Relaxed point defects in BiTaO4 (Pnna)

Each is one defect in a periodic cell, named by the atoms that it adds and removes. Nearby atoms may have rearranged, and its site needn't be the most stable one. Unless it was free, the lattice is the bulk crystal's, which may come from another functional.

Re in place of one Ta atom (Bi16O64ReTa15, atomic moments summing to 1.9 μB), loosely relaxed in r2SCAN:
96
Lattice="11.3192 0 0 5.6596 0 -9.9692 0 11.8009 0" pbc="T T T"
O 7.696 3.528 -9.933
O 13.32 3.608 -9.926
O 6.479 8.205 -9.935
O 12.141 8.198 -9.939
O 8.999 1.087 -9.455
O 14.622 1.157 -9.54
O 10.87 10.629 -9.546
O 16.502 10.642 -9.534
Bi 7.081 0.009 -8.845
Bi 12.737 11.794 -8.85
Re 9.213 2.949 -8.72
Ta 14.905 2.948 -8.722
Ta 10.559 8.848 -8.726
Ta 16.219 8.849 -8.726
Bi 7.086 5.892 -8.594
Bi 12.737 5.907 -8.594
O 8.999 4.812 -7.99
O 14.625 4.743 -7.914
O 5.186 7.059 -7.911
O 10.872 7.072 -7.9
O 10.464 2.321 -7.464
O 13.32 2.297 -7.521
O 7.69 2.379 -7.523
O 6.475 9.5 -7.504
O 12.138 9.508 -7.503
O 4.847 2.3 -7.45
O 9.309 9.503 -7.442
O 14.968 9.497 -7.44
O 11.792 4.737 -7.06
O 8.015 7.057 -7.053
O 6.134 4.754 -7.037
O 13.677 7.054 -7.037
Bi 4.245 5.907 -6.366
Bi 9.907 5.878 -6.393
Ta 6.408 2.961 -6.222
Ta 12.076 2.953 -6.235
Ta 7.725 8.841 -6.234
Ta 13.39 8.851 -6.235
Bi 4.246 11.797 -6.111
Bi 9.887 11.788 -6.108
O 6.151 1.145 -5.449
O 11.781 1.153 -5.445
O 8.016 10.636 -5.413
O 13.681 10.648 -5.42
O 4.845 3.6 -5.02
O 10.495 3.591 -5.02
O 13.328 3.606 -4.969
O 3.649 8.197 -5.013
O 9.306 8.198 -5.015
O 7.665 3.592 -4.938
O 6.478 8.189 -4.95
O 12.148 8.205 -4.94
O 3.303 1.161 -4.562
O 5.186 10.643 -4.557
O 10.847 10.642 -4.564
O 8.958 1.15 -4.546
Bi 12.727 0.003 -3.882
Bi 7.068 11.792 -3.876
Ta 9.245 2.945 -3.741
Ta 3.583 2.953 -3.734
Ta 10.557 8.849 -3.746
Ta 4.897 8.851 -3.737
Bi 7.069 5.896 -3.593
Bi 12.731 5.908 -3.604
O 8.965 4.741 -2.924
O 3.303 4.753 -2.938
O 5.189 7.062 -2.908
O 10.85 7.059 -2.92
O 2.004 2.311 -2.545
O 4.84 2.31 -2.465
O 7.667 2.305 -2.511
O 10.509 2.295 -2.466
O 3.648 9.498 -2.457
O 6.485 9.504 -2.533
O 9.312 9.498 -2.459
O 12.134 9.517 -2.52
O 2.352 7.063 -2.061
O 8.019 7.053 -2.056
O 6.121 4.749 -2.031
O 11.808 4.751 -2.035
Bi 4.224 5.913 -1.367
Bi 9.903 5.903 -1.375
Ta 0.75 2.939 -1.251
Ta 6.416 2.948 -1.238
Ta 2.066 8.863 -1.249
Ta 7.73 8.852 -1.25
Bi 4.247 0.021 -1.089
Bi 9.907 11.791 -1.114
O 0.48 1.144 -0.444
O 6.134 1.16 -0.423
O 2.359 10.642 -0.415
O 8.021 10.644 -0.436
O 4.801 3.573 -0.017
O 10.504 3.592 -0.035
O 3.648 8.189 -0.032
O 9.306 8.195 -0.033

Re in place of one Ta atom (Bi16O64ReTa15, charge -2, atomic moments summing to 2.1 μB), loosely relaxed in r2SCAN:
96
Lattice="11.3192 0 0 5.6596 0 -9.9692 0 11.8009 0" pbc="T T T"
O 13.376 3.584 -9.952
O 6.481 8.19 -9.934
O 12.138 8.181 -9.942
O 10.867 10.614 -9.578
O 16.5 10.631 -9.558
O 14.639 1.14 -9.512
O 9.012 1.066 -9.431
Bi 7.088 11.785 -8.852
Bi 12.709 11.782 -8.829
Re 9.186 2.95 -8.714
Ta 14.888 2.949 -8.722
Ta 10.561 8.846 -8.732
Ta 16.223 8.85 -8.734
Bi 7.088 5.904 -8.594
Bi 12.716 5.899 -8.611
O 9.007 4.833 -7.997
O 14.636 4.76 -7.927
O 5.183 7.068 -7.899
O 10.867 7.081 -7.882
O 13.376 2.322 -7.472
O 6.476 9.513 -7.52
O 9.309 9.511 -7.459
O 12.142 9.516 -7.524
O 14.972 9.499 -7.45
O 4.867 2.311 -7.442
O 10.555 2.3 -7.419
O 7.707 2.385 -7.447
O 8.008 7.08 -7.061
O 13.664 7.062 -7.054
O 6.136 4.77 -7.024
O 11.805 4.76 -7.03
Bi 4.239 5.904 -6.358
Bi 9.909 5.866 -6.36
Ta 12.015 2.927 -6.251
Ta 6.399 2.956 -6.219
Ta 7.732 8.868 -6.239
Ta 13.392 8.854 -6.247
Bi 9.915 0.026 -6.136
Bi 4.249 11.795 -6.121
O 6.135 1.154 -5.411
O 11.801 1.151 -5.384
O 8.005 10.661 -5.431
O 13.672 10.656 -5.44
O 4.827 3.625 -5.012
O 10.488 3.6 -4.99
O 3.643 8.208 -5.026
O 6.471 8.216 -4.97
O 9.295 8.22 -5.019
O 12.137 8.229 -4.96
O 7.646 3.628 -4.904
O 13.313 3.626 -4.938
O 3.303 1.15 -4.57
O 8.953 1.159 -4.557
O 5.175 10.645 -4.551
O 10.837 10.656 -4.545
Bi 7.073 0.007 -3.843
Ta 3.541 2.956 -3.761
Ta 10.559 8.856 -3.752
Bi 12.746 11.787 -3.845
Ta 9.2 2.94 -3.709
Ta 4.9 8.844 -3.746
Bi 7.093 5.887 -3.635
Bi 12.733 5.874 -3.632
O 3.293 4.745 -2.918
O 8.966 4.758 -2.91
O 5.177 7.049 -2.938
O 10.84 7.057 -2.937
O 1.993 2.272 -2.556
O 4.824 2.315 -2.471
O 7.664 2.295 -2.517
O 3.64 9.473 -2.466
O 6.476 9.481 -2.531
O 9.308 9.485 -2.458
O 12.131 9.485 -2.517
O 10.487 2.281 -2.45
O 11.79 4.738 -2.068
O 6.143 4.754 -2.075
O 2.344 7.037 -2.05
O 8.013 7.049 -2.058
Bi 4.247 5.895 -1.365
Bi 9.903 5.923 -1.367
Ta 2.074 8.838 -1.253
Ta 0.745 2.94 -1.249
Ta 6.354 2.973 -1.21
Ta 7.731 8.851 -1.25
Bi 4.255 0.046 -1.115
Bi 9.896 0.008 -1.132
O 0.481 1.129 -0.448
O 6.153 1.131 -0.45
O 2.352 10.623 -0.425
O 8.007 10.634 -0.431
O 2.055 3.525 -0.021
O 4.908 3.59 -0.028
O 10.54 3.589 -0.011
O 3.647 8.178 -0.029
O 9.305 8.189 -0.033

Re in place of one Ta atom (Bi16O64ReTa15, charge -4, atomic moments summing to 2.1 μB), loosely relaxed in r2SCAN:
96
Lattice="11.3192 0 0 5.6596 0 -9.9692 0 11.8009 0" pbc="T T T"
O 6.468 8.199 -9.959
O 12.149 8.171 -9.962
O 13.311 3.651 -9.873
O 16.209 3.651 -9.945
O 14.739 1.255 -9.622
O 10.914 10.561 -9.614
O 16.482 10.657 -9.525
O 9.035 1.054 -9.346
Bi 12.691 5.884 -8.856
Bi 7.077 11.792 -8.813
Ta 14.909 2.925 -8.719
Re 9.147 2.977 -8.718
Ta 10.544 8.819 -8.741
Ta 16.25 8.847 -8.74
Bi 7.066 5.894 -8.613
Bi 12.543 11.718 -8.441
O 8.998 4.843 -8.026
O 14.624 4.694 -7.868
O 5.153 7.042 -7.938
O 10.88 7.125 -7.848
O 6.512 9.495 -7.559
O 12.2 9.479 -7.573
O 13.322 2.25 -7.487
O 7.659 2.383 -7.484
O 9.32 9.557 -7.481
O 4.846 2.294 -7.41
O 10.489 2.36 -7.391
O 15.028 9.448 -7.405
O 11.814 4.773 -7.101
O 13.656 7.036 -7.061
O 8.021 7.059 -7.095
O 6.146 4.765 -7.014
Bi 10.115 0.159 -6.575
Bi 4.201 5.881 -6.388
Bi 9.908 5.908 -6.396
Ta 12.056 3.034 -6.254
Ta 13.422 8.772 -6.271
Ta 6.391 2.954 -6.197
Ta 7.726 8.869 -6.208
Bi 4.237 11.762 -6.085
O 13.632 10.678 -5.522
O 6.153 1.145 -5.41
O 11.74 1.248 -5.379
O 7.892 10.538 -5.337
O 9.319 8.156 -5.097
O 4.845 3.608 -4.985
O 13.352 3.623 -4.965
O 10.513 3.66 -4.965
O 6.419 8.145 -5.016
O 3.603 8.193 -4.974
O 12.147 8.172 -4.988
O 7.661 3.608 -4.914
O 10.87 10.619 -4.707
O 3.293 1.15 -4.564
O 5.132 10.61 -4.526
O 8.939 1.165 -4.418
Bi 7.123 0.011 -3.862
Bi 12.668 11.783 -3.947
Ta 10.571 8.901 -3.849
Ta 3.569 2.95 -3.703
Ta 9.236 2.911 -3.728
Ta 4.912 8.8 -3.712
Bi 7.062 5.854 -3.56
Bi 12.77 5.913 -3.59
O 10.853 7.064 -3.003
O 3.331 4.711 -2.895
O 8.934 4.744 -2.874
O 5.18 7.036 -2.862
O 9.305 9.449 -2.559
O 6.48 9.463 -2.574
O 1.997 2.305 -2.534
O 4.85 2.251 -2.45
O 12.124 9.513 -2.545
O 7.665 2.342 -2.436
O 10.499 2.322 -2.411
O 3.655 9.484 -2.431
O 11.813 4.759 -2.062
O 2.313 7.087 -2.06
O 8.027 7.054 -2.055
O 6.126 4.708 -2.021
Bi 9.904 5.975 -1.405
Ta 2.073 8.849 -1.285
Ta 7.738 8.915 -1.25
Ta 0.731 2.959 -1.234
Bi 4.338 5.781 -1.18
Ta 6.381 2.882 -1.137
Bi 9.874 11.795 -1.115
Bi 4.276 0.041 -1.045
O 8.031 10.673 -0.594
O 0.542 1.166 -0.422
O 2.354 10.636 -0.397
O 6.106 1.167 -0.269
O 4.815 3.631 -0.066
O 9.321 8.257 -0.062
O 2.043 3.596 -0.005
O 3.619 8.163 -0.006

Re in place of one Ta atom (Bi16O64ReTa15, charge -3, atomic moments summing to 1 μB), loosely relaxed in r2SCAN:
96
Lattice="11.3192 0 0 5.6596 0 -9.9692 0 11.8009 0" pbc="T T T"
O 16.225 3.645 -9.935
O 13.336 3.65 -9.868
O 14.734 1.256 -9.606
O 10.919 10.547 -9.619
O 16.478 10.652 -9.537
O 9.053 1.043 -9.339
Ta 10.552 8.795 -8.767
Bi 7.077 11.79 -8.834
Ta 14.905 2.923 -8.725
Re 9.17 2.983 -8.712
Ta 16.241 8.851 -8.743
Bi 7.057 5.896 -8.615
Bi 12.759 5.858 -8.612
Bi 12.533 11.734 -8.465
O 8.969 4.839 -8.007
O 14.631 4.761 -7.89
O 5.18 7.066 -7.905
O 10.867 7.064 -7.891
O 12.203 9.443 -7.584
O 6.518 9.517 -7.574
O 13.326 2.282 -7.477
O 7.681 2.414 -7.468
O 9.343 9.542 -7.482
O 4.843 2.319 -7.404
O 10.485 2.352 -7.372
O 15.029 9.47 -7.403
O 13.695 7.046 -7.065
O 8.014 7.066 -7.104
O 6.143 4.773 -7.009
O 11.794 4.769 -7.036
Bi 10.109 0.122 -6.569
Bi 9.86 5.912 -6.376
Bi 4.264 5.893 -6.347
Ta 13.424 8.818 -6.254
Ta 6.393 2.954 -6.194
Ta 12.044 2.992 -6.206
Ta 7.727 8.88 -6.23
Bi 4.243 11.79 -6.106
O 13.629 10.681 -5.514
O 6.151 1.14 -5.426
O 11.754 1.226 -5.363
O 7.91 10.54 -5.339
O 9.317 8.153 -5.1
O 4.84 3.612 -4.974
O 10.507 3.645 -4.955
O 13.349 3.629 -4.951
O 3.61 8.187 -4.996
O 6.42 8.156 -5.034
O 12.153 8.177 -4.995
O 7.653 3.607 -4.898
O 10.869 10.62 -4.692
O 3.297 1.145 -4.559
O 5.128 10.622 -4.553
O 8.932 1.161 -4.424
Bi 7.123 0.012 -3.87
Bi 12.665 11.775 -3.917
Ta 10.556 8.899 -3.846
Ta 3.564 2.924 -3.711
Ta 9.225 2.898 -3.714
Ta 4.917 8.826 -3.745
Bi 7.088 5.843 -3.572
Bi 12.731 5.902 -3.623
O 10.855 7.062 -3.002
O 3.301 4.725 -2.902
O 8.946 4.748 -2.885
O 5.17 7.03 -2.931
O 6.471 9.457 -2.577
O 12.128 9.498 -2.559
O 1.993 2.296 -2.547
O 9.302 9.442 -2.549
O 3.648 9.469 -2.453
O 4.836 2.292 -2.428
O 10.498 2.309 -2.409
O 7.662 2.35 -2.426
O 11.802 4.754 -2.07
O 2.333 7.055 -2.063
O 8.043 7.058 -2.074
O 6.132 4.742 -2.007
Bi 9.916 5.959 -1.419
Bi 4.264 5.838 -1.348
Ta 2.069 8.854 -1.287
Ta 0.731 2.954 -1.236
Ta 7.723 8.893 -1.25
Bi 9.859 0 -1.117
Ta 6.381 2.921 -1.124
Bi 4.295 0.045 -1.043
O 8.032 10.642 -0.572
O 0.534 1.156 -0.436
O 2.354 10.632 -0.415
O 6.106 1.181 -0.268
O 2.069 3.574 -0.027
O 4.849 3.671 -0.028
O 6.456 8.132 -0.019
O 0.796 8.197 -0.006
O 3.606 8.164 -0.022
O 9.294 8.226 -0.029

Re in place of one Ta atom (Bi16O64ReTa15, charge -1, atomic moments summing to 2.8 μB), loosely relaxed in r2SCAN:
96
Lattice="11.3192 0 0 5.6596 0 -9.9692 0 11.8009 0" pbc="T T T"
O 13.368 3.599 -9.953
O 6.479 8.196 -9.931
O 12.143 8.19 -9.935
O 10.865 10.625 -9.558
O 8.992 1.084 -9.462
O 14.627 1.147 -9.528
O 16.502 10.637 -9.544
Bi 7.086 0.005 -8.852
Bi 12.719 0.007 -8.859
Re 9.186 2.949 -8.721
Ta 14.902 2.949 -8.723
Ta 10.56 8.849 -8.727
Ta 16.222 8.849 -8.727
Bi 7.087 5.894 -8.594
Bi 12.724 5.891 -8.589
O 8.991 4.815 -7.984
O 14.63 4.753 -7.923
O 5.186 7.064 -7.901
O 10.868 7.076 -7.89
O 4.865 2.299 -7.456
O 7.701 2.349 -7.464
O 13.366 2.306 -7.492
O 6.475 9.51 -7.511
O 12.14 9.517 -7.51
O 10.548 2.279 -7.432
O 9.31 9.508 -7.45
O 14.969 9.501 -7.444
O 8.012 7.069 -7.054
O 6.134 4.761 -7.032
O 11.798 4.753 -7.032
O 13.673 7.059 -7.047
Bi 4.24 5.896 -6.365
Bi 9.904 5.862 -6.385
Ta 12.025 2.922 -6.263
Ta 6.411 2.955 -6.225
Ta 7.733 8.862 -6.236
Ta 13.389 8.851 -6.242
Bi 9.906 0.032 -6.113
Bi 4.249 11.793 -6.108
O 11.8 1.139 -5.405
O 6.131 1.153 -5.421
O 13.683 10.643 -5.422
O 8.012 10.657 -5.424
O 4.825 3.611 -5.029
O 10.482 3.59 -4.999
O 13.308 3.61 -4.952
O 3.647 8.199 -5.018
O 6.479 8.21 -4.957
O 9.3 8.211 -5.014
O 12.14 8.215 -4.951
O 7.649 3.624 -4.923
O 3.3 1.146 -4.567
O 8.951 1.158 -4.552
O 5.183 10.645 -4.547
O 10.842 10.651 -4.545
Bi 7.073 0.012 -3.864
Bi 12.742 11.791 -3.861
Ta 3.552 2.952 -3.763
Ta 9.213 2.947 -3.714
Ta 4.898 8.844 -3.739
Ta 10.558 8.855 -3.746
Bi 7.085 5.904 -3.612
Bi 12.736 5.883 -3.612
O 3.294 4.746 -2.933
O 8.962 4.758 -2.92
O 5.185 7.053 -2.93
O 10.845 7.059 -2.93
O 1.993 2.278 -2.554
O 4.824 2.316 -2.48
O 7.655 2.301 -2.521
O 10.489 2.288 -2.453
O 3.644 9.485 -2.459
O 6.478 9.495 -2.524
O 9.31 9.497 -2.455
O 12.136 9.497 -2.515
O 11.789 4.744 -2.06
O 6.138 4.761 -2.07
O 2.349 7.044 -2.05
O 8.02 7.058 -2.055
Bi 4.242 5.872 -1.371
Bi 9.906 5.908 -1.377
Ta 0.754 2.944 -1.252
Ta 6.366 2.979 -1.212
Ta 2.073 8.841 -1.249
Ta 7.73 8.853 -1.245
Bi 4.242 0.037 -1.095
Bi 9.903 0.003 -1.116
O 6.141 1.142 -0.456
O 0.478 1.136 -0.449
O 2.356 10.63 -0.419
O 8.018 10.639 -0.426
O 2.046 3.552 -0.015
O 4.896 3.611 -0.033
O 10.527 3.593 -0.022
O 3.648 8.184 -0.025
O 9.307 8.192 -0.03

Re in place of one Ta atom (Bi32O128ReTa31, charge +2), relaxed in r2SCAN:
192
Lattice="11.3192 0 9.9692 -11.3192 0 9.9692 0 -11.8009 9.9692" pbc="T T T"
Bi 4.192 -0.058 3.872
Bi -1.421 -0.015 3.859
O -3.304 -1.162 4.533
O 2.344 -1.166 4.564
O -2.028 -3.608 4.959
O 0.801 -3.604 5.014
O -0.48 -1.157 5.413
Bi -4.247 -0.034 6.08
Ta -0.778 -2.95 6.231
Bi 1.394 -5.91 6.361
O -0.479 -4.742 7.051
O -4.853 -2.297 7.442
O -2.027 -2.291 7.505
O 0.8 -2.294 7.45
O 3.637 -2.3 7.508
O 0.487 -7.055 7.945
O -3.304 -4.739 7.931
O 2.343 -4.735 7.9
Bi -1.422 -5.886 8.602
Ta 0.724 -8.874 8.709
Ta -3.6 -2.935 8.729
Ta 2.055 -2.931 8.721
Bi -7.082 -0.017 8.858
Bi 9.881 -0.019 8.855
O 0.47 -10.655 9.544
O 2.354 -1.155 9.541
O 8.015 -1.161 9.537
O -3.313 -1.141 9.53
O -8.961 -1.134 9.556
O -0.808 -8.2 9.946
O -7.679 -3.583 9.944
O -2.018 -3.588 9.936
O 3.644 -3.612 9.922
O 2.04 -8.256 10.029
O -4.85 -3.577 10.011
O 0.816 -3.618 10.009
O 6.467 -3.604 9.989
O 5.18 -1.157 10.399
O -6.149 -1.138 10.422
O -0.475 -1.15 10.396
Bi -9.976 -0.064 11.101
Bi -4.242 -0.002 11.097
Ta -2.077 -8.85 11.215
Re 3.501 -8.85 11.217
Ta -6.426 -2.952 11.227
Ta -0.778 -2.919 11.21
Ta 4.893 -2.948 11.204
Bi 7.077 -5.896 11.334
Bi 1.342 -5.83 11.329
Bi -4.252 -5.901 11.352
O -2.364 -7.055 12.029
O 3.303 -7.126 11.984
O 5.171 -4.76 12.013
O -6.138 -4.742 12.035
O -0.484 -4.742 12.015
O -3.643 -9.5 12.434
O 2.04 -9.441 12.396
O 4.717 -9.411 12.413
O -10.503 -2.281 12.424
O -4.853 -2.293 12.444
O 0.813 -2.313 12.43
O 6.469 -2.319 12.422
O -0.808 -9.502 12.482
O -7.675 -2.288 12.512
O -2.023 -2.297 12.495
O 3.641 -2.317 12.489
O 9.302 -2.311 12.497
O -5.19 -7.057 12.905
O 6.099 -7.074 12.865
O 0.47 -7.046 12.884
O 2.358 -4.766 12.876
O 8.006 -4.759 12.903
O -8.965 -4.745 12.892
O -3.305 -4.739 12.896
Bi -7.076 -5.905 13.58
Bi -1.439 -5.88 13.576
Bi 4.237 -5.88 13.574
Ta -4.899 -8.855 13.709
Ta 0.721 -8.823 13.723
Ta -9.265 -2.968 13.709
Ta 7.719 -2.964 13.701
Ta -3.604 -2.947 13.722
Ta 2.067 -2.947 13.706
Ta 6.453 -8.812 13.754
O -5.191 -10.652 14.517
O 0.49 -10.646 14.481
O 6.101 -10.629 14.461
O -3.309 -1.152 14.529
O 2.359 -1.17 14.526
O -6.468 -8.205 14.94
O -0.802 -8.189 14.917
O 4.83 -8.224 14.884
O -7.683 -3.601 14.926
O -2.013 -3.596 14.919
O 3.647 -3.637 14.919
O -3.646 -8.216 14.997
O 2.016 -8.208 14.962
O 7.701 -8.163 14.968
O -4.852 -3.616 14.996
O 0.82 -3.606 14.985
O 6.466 -3.602 14.989
O 3.291 -10.657 15.392
O -2.353 -10.645 15.377
O -6.145 -1.161 15.367
O -0.476 -1.153 15.394
O 5.186 -1.164 15.375
Bi 1.393 -11.788 16.069
Bi 1.412 -0.01 16.069
Ta -2.059 -8.859 16.187
Ta 3.583 -8.862 16.198
Ta -7.737 -8.84 16.203
Ta 9.262 -8.843 16.215
Ta -6.429 -2.95 16.201
Ta 4.888 -2.95 16.2
Ta -0.764 -2.95 16.2
Bi 1.411 -5.887 16.332
Bi -4.273 -5.929 16.36
Bi 7.074 -5.865 16.351
O -2.374 -7.079 17.021
O 3.309 -7.053 16.991
O 8.966 -7.055 17.021
O -8.028 -7.043 17.007
O -6.145 -4.738 17.036
O -0.475 -4.746 17.008
O 5.186 -4.735 17.026
O -9.305 -9.494 17.434
O -3.619 -9.536 17.431
O 2.013 -9.486 17.411
O 7.673 -9.484 17.401
O -4.852 -2.283 17.406
O 0.819 -2.293 17.417
O -6.489 -9.48 17.514
O -0.808 -9.506 17.458
O 4.851 -9.498 17.459
O 10.517 -9.514 17.482
O -2.013 -2.305 17.483
O 3.646 -2.266 17.481
O -5.22 -7.073 17.937
O 0.468 -7.052 17.88
O 6.127 -7.05 17.88
O -3.31 -4.748 17.873
O 2.359 -4.731 17.876
Ta -4.867 -8.887 18.647
Bi -1.42 -5.902 18.557
Bi 4.239 -5.915 18.559
Bi -7.128 -5.844 18.559
Ta 0.758 -8.843 18.694
Ta 6.42 -8.844 18.691
Ta -3.604 -2.952 18.678
Ta 2.067 -2.951 18.694
Bi -1.421 -11.791 18.818
Bi 4.244 -11.797 18.821
O -5.22 -10.627 19.535
O 0.466 -10.639 19.501
O 6.13 -10.644 19.493
O -0.846 -8.21 19.895
O 4.839 -8.205 19.901
O -2.023 -3.603 19.907
O -6.604 -8.291 19.984
O -3.705 -8.201 19.989
O 2.005 -8.196 19.973
O 7.676 -8.199 19.964
O 0.813 -3.585 19.972
O -8.019 -10.574 20.414
O -2.373 -10.641 20.369
O 3.297 -10.642 20.37
O 8.954 -10.644 20.369
O -0.484 -1.156 20.386
Bi 7.067 -11.798 21.047
Bi 1.417 -11.782 21.052
Ta -2.087 -8.851 21.185
Ta 3.592 -8.85 21.185
Ta -0.777 -2.979 21.19
Bi 1.417 -5.916 21.317
O -2.372 -7.058 21.999
O 3.299 -7.057 21.997
O -0.474 -4.748 22.005
O -3.704 -9.499 22.379
O 2.005 -9.503 22.394
O -0.846 -9.492 22.472
O 4.84 -9.497 22.466
O 0.465 -7.062 22.865
Bi -1.421 -5.91 23.551
Ta 0.759 -8.856 23.675
Bi -1.42 -11.799 23.813
Bi 4.239 -11.787 23.81
O 0.469 -10.649 24.487
O -0.808 -8.196 24.909
O 2.014 -8.213 24.955
O -2.374 -10.621 25.346
O 3.308 -10.646 25.376
Bi -4.273 -11.769 26.009

Re in place of one Ta atom (Bi32O128ReTa31, charge +1, atomic moments summing to 1 μB), loosely relaxed in r2SCAN:
192
Lattice="11.3192 0 9.9692 -11.3192 0 9.9692 0 -11.8009 9.9692" pbc="T T T"
Bi 4.185 -0.07 3.867
Bi -1.422 -0.01 3.861
O -3.302 -1.159 4.544
O 2.341 -1.173 4.564
O -2.02 -3.606 4.954
O 0.804 -3.614 5.013
O -0.478 -1.161 5.411
Bi -4.251 -0.008 6.085
Ta -0.77 -2.954 6.23
Bi 1.414 -5.907 6.366
O -0.475 -4.749 7.046
O -4.851 -2.301 7.44
O 0.812 -2.303 7.442
O -2.019 -2.3 7.506
O 3.644 -2.305 7.507
O 0.486 -7.059 7.933
O -3.303 -4.744 7.922
O 2.351 -4.749 7.914
Bi -1.421 -5.892 8.595
Ta 0.728 -8.877 8.693
Ta -3.599 -2.941 8.72
Ta 2.064 -2.948 8.72
Bi -7.054 -0.007 8.844
Bi 4.244 -0.003 8.847
Bi 9.892 -0.027 8.851
O 0.475 -10.657 9.53
O 2.356 -1.157 9.529
O 8.016 -1.158 9.531
O -8.953 -1.143 9.535
O -3.308 -1.15 9.529
O -0.803 -8.205 9.938
O -7.676 -3.591 9.939
O -2.019 -3.598 9.935
O 3.644 -3.605 9.935
O 2.046 -8.271 10.013
O -4.849 -3.585 10.004
O 0.813 -3.608 10.001
O 6.471 -3.6 9.989
O -0.477 -1.153 10.396
O 5.185 -1.154 10.397
O -6.142 -1.141 10.423
Bi -9.928 -0.026 11.082
Bi -4.238 -0.009 11.092
Ta -2.072 -8.853 11.208
Re 3.522 -8.857 11.173
Ta -6.426 -2.95 11.217
Ta -0.772 -2.939 11.21
Ta 4.896 -2.947 11.208
Bi -4.248 -5.894 11.341
Bi 1.373 -5.873 11.322
Bi 7.072 -5.891 11.338
O 3.325 -7.024 11.891
O -2.358 -7.055 12.015
O -6.135 -4.743 12.025
O -0.483 -4.741 12.023
O 5.199 -4.734 12.034
O -3.644 -9.499 12.421
O 2.023 -9.452 12.393
O 4.721 -9.371 12.383
O -10.506 -2.301 12.427
O -4.849 -2.297 12.436
O 0.811 -2.3 12.425
O 6.477 -2.296 12.423
O -0.814 -9.504 12.478
O -7.676 -2.295 12.506
O -2.022 -2.295 12.489
O 3.644 -2.302 12.488
O 9.306 -2.306 12.492
O -5.188 -7.058 12.886
O 6.113 -7.067 12.874
O 0.471 -7.048 12.888
O -8.966 -4.751 12.888
O -3.306 -4.744 12.892
O 2.347 -4.749 12.858
O 8.015 -4.749 12.896
Bi 4.213 -5.918 13.523
Bi -7.075 -5.908 13.569
Bi -1.423 -5.896 13.573
Ta -4.899 -8.852 13.699
Ta 0.742 -8.841 13.701
Ta 6.452 -8.812 13.747
Ta -9.265 -2.972 13.704
Ta -3.597 -2.951 13.709
Ta 2.065 -2.952 13.696
Ta 7.723 -2.952 13.701
Bi -1.415 0 13.835
Bi 4.24 0.001 13.831
O 6.099 -10.638 14.439
O 0.485 -10.654 14.487
O -5.19 -10.647 14.507
O -3.307 -1.151 14.517
O 2.357 -1.164 14.513
O -6.473 -8.198 14.916
O -0.814 -8.205 14.914
O 4.827 -8.241 14.876
O -7.682 -3.608 14.924
O -2.016 -3.598 14.918
O 3.644 -3.624 14.909
O -3.648 -8.205 14.98
O 2.014 -8.211 14.967
O 7.696 -8.172 14.971
O -4.847 -3.606 14.987
O 0.817 -3.602 14.979
O 6.475 -3.601 14.985
O 3.289 -10.665 15.387
O -2.358 -10.646 15.381
O -6.149 -1.165 15.36
O -0.477 -1.152 15.387
O 5.184 -1.161 15.376
Bi 1.394 -11.798 16.07
Bi 1.415 -0.009 16.058
Ta -2.071 -8.854 16.192
Ta 3.579 -8.867 16.192
Ta -7.723 -8.85 16.191
Ta 9.262 -8.849 16.207
Ta -6.427 -2.964 16.2
Ta -0.763 -2.95 16.194
Ta 4.888 -2.953 16.185
Bi -4.262 -5.912 16.337
Bi 1.413 -5.893 16.325
Bi 7.074 -5.866 16.341
O -8.019 -7.062 17.016
O -2.367 -7.061 17.006
O 3.31 -7.06 16.987
O 8.967 -7.061 17.013
O -6.138 -4.744 17.022
O -0.472 -4.744 17.005
O 5.189 -4.742 17.011
O -9.305 -9.496 17.412
O -3.646 -9.509 17.418
O 2.011 -9.497 17.405
O 7.673 -9.49 17.395
O -4.848 -2.282 17.401
O 0.816 -2.296 17.412
O -6.472 -9.518 17.464
O -0.817 -9.504 17.465
O 4.849 -9.502 17.453
O 10.515 -9.52 17.472
O -2.013 -2.302 17.476
O 3.642 -2.297 17.467
O -5.205 -7.065 17.895
O 0.468 -7.057 17.873
O 6.128 -7.055 17.866
O -3.309 -4.745 17.871
O 2.357 -4.743 17.876
Bi -1.42 -5.898 18.548
Bi 4.24 -5.908 18.549
Bi -7.088 -5.895 18.572
Ta -4.9 -8.863 18.683
Ta 0.756 -8.848 18.688
Ta 6.42 -8.847 18.682
Ta -3.601 -2.949 18.677
Ta 2.069 -2.948 18.687
Bi -1.421 -11.795 18.82
O -5.199 -10.636 19.531
O 0.467 -10.642 19.497
O 6.132 -10.644 19.487
O -6.549 -8.223 19.883
O -0.834 -8.205 19.899
O 4.841 -8.205 19.892
O -2.022 -3.601 19.901
O -3.677 -8.194 19.974
O 2.008 -8.198 19.961
O 7.679 -8.199 19.952
O 0.817 -3.592 19.966
O -8.021 -10.618 20.363
O -2.366 -10.643 20.371
O 3.298 -10.644 20.361
O 8.959 -10.645 20.36
O -0.476 -1.159 20.374
Bi 1.415 -11.799 21.044
Bi 7.067 -11.798 21.043
Ta 3.591 -8.853 21.175
Ta -2.084 -8.848 21.18
Ta -0.77 -2.963 21.179
Bi 1.412 -5.91 21.307
O -2.372 -7.058 21.999
O 3.3 -7.058 21.985
O -0.475 -4.75 21.989
O -3.704 -9.496 22.371
O 2.006 -9.501 22.386
O -0.845 -9.493 22.47
O 4.842 -9.501 22.452
O 0.465 -7.061 22.857
Bi -1.416 -5.899 23.54
Ta 0.762 -8.853 23.67
O 0.467 -10.645 24.483
O -0.811 -8.198 24.902
O 2.013 -8.204 24.947
O -2.377 -10.625 25.336
O 3.297 -10.644 25.349
Bi -4.279 -11.776 25.994
